Crystal record: Rb3SO4F (P-43m)

Rb3SO4F was derived from Cs3SO4F (P-43m; itself a constructed crystal) by replacing Cs by Rb.

We optimised the atoms and lattice with plane-wave HSE06 in VASP, keeping the symmetry. We then ran mBJ (VASP) on the result. For comparison we relaxed it with r2SCAN (VASP) and the machine-learned potential SevenNet-l3i5.

Computing times, on virtual CPUs of a shared Intel Xeon server
Method | k-points | One run
HSE06 (VASP) | 3×3×3 | 8.5 min on 1 CPU
r2SCAN (VASP) | 5×5×5 | 2.6 min on 1 CPU
mBJ (VASP) | 5×5×5 | 2.8 min on 1 CPU
DSH (VASP) | 3×3×3 | 2 min on 4 CPUs
HSE06+BSE (VASP) | 5×5×5 | 8.6 min on 16 CPUs
SevenNet-l3i5 | n/a | under 1 s on 1 CPU
One run is the wall time to compute the 9-atom cell from scratch, at fixed geometry with those k-points, plus any analysis of its bands, orbitals and charges, which differs between methods. One run of DSH (VASP) leaves out the run for its permittivity. Semilocal runs correct the energies, forces and stresses of HSE06 (VASP) for a coarse k-mesh, and a single run's time leaves them out. The time of a method with +BSE in its name includes its semilocal bands and screening, but not the run whose gap it borrows.

The formation energy's elemental references include the S8 molecule. The HSE06 k-mesh is coarse, which can put its gap about 0.05 eV off.

The crystal is cubic (P-43m). Its primitive cell in extended XYZ format, in Å:
9
Lattice="5.6667 0 0 0 5.6667 0 0 0 5.6667" pbc="T T T"
O 0.851 0.851 0.851
O 0.851 4.816 4.816
O 4.816 4.816 0.851
O 4.816 0.851 4.816
F 2.833 2.833 2.833
S 0 0 0
Rb 0 2.833 2.833
Rb 2.833 0 2.833
Rb 2.833 2.833 0

Rb has 2 F at 2.83 and 4 O at 2.93 Å; S has 4 O at 1.47 Å.

At 0 K, HSE06 finds no imaginary vibration at the zone centre, though PBEsol in the program VASP finds it unstable, with imaginary vibration at the zone centre (down to 34i cm⁻¹).

Band gap (eV): HSE06 gives 6.36, r2SCAN gives 5.35, mBJ gives 8.46
Formation energy (eV/atom): HSE06 gives −2.146, r2SCAN gives −2.227, SevenNet-l3i5 gives −2.046
Volume per atom (Å³): HSE06 gives 20.22, r2SCAN gives 19.82, SevenNet-l3i5 gives 20.71
Bulk modulus (GPa): SevenNet-l3i5 gives 26
Harmonic-mean electron mass (m_e): r2SCAN gives 0.503, mBJ gives 0.577
Shear modulus (GPa): SevenNet-l3i5 gives 14
Debye temperature from elasticity (K): SevenNet-l3i5 gives 248

In HSE06 the gap is direct; the valence edge is mainly O p; the conduction edge is mainly Rb s and O s. Excitons were added by the Bethe-Salpeter equation (HSE06+BSE, in VASP), on r2SCAN bands moved rigidly to the gap of HSE06. In tests, such excitons' binding energies lay 10 to 90% above those of published calculations. The ions are held still. In a polar crystal their screening weakens the real binding, at times severalfold if it is well under 1 eV. The equation's k-mesh and limited bands can put its refractive index 5% off, or 10% near the absorption edge. HSE06's gap is often 1 to 3 eV too narrow in a wide-gap crystal, and about 1 eV in a thin film, which puts the excitons too low by as much, and an index up to 15% too high. In HSE06+BSE, the lowest direct exciton's binding energy is 1.53 eV and the mean refractive index at 589 nm is 1.53. The binding energy counts from the smallest direct gap, and that exciton is dark or weak.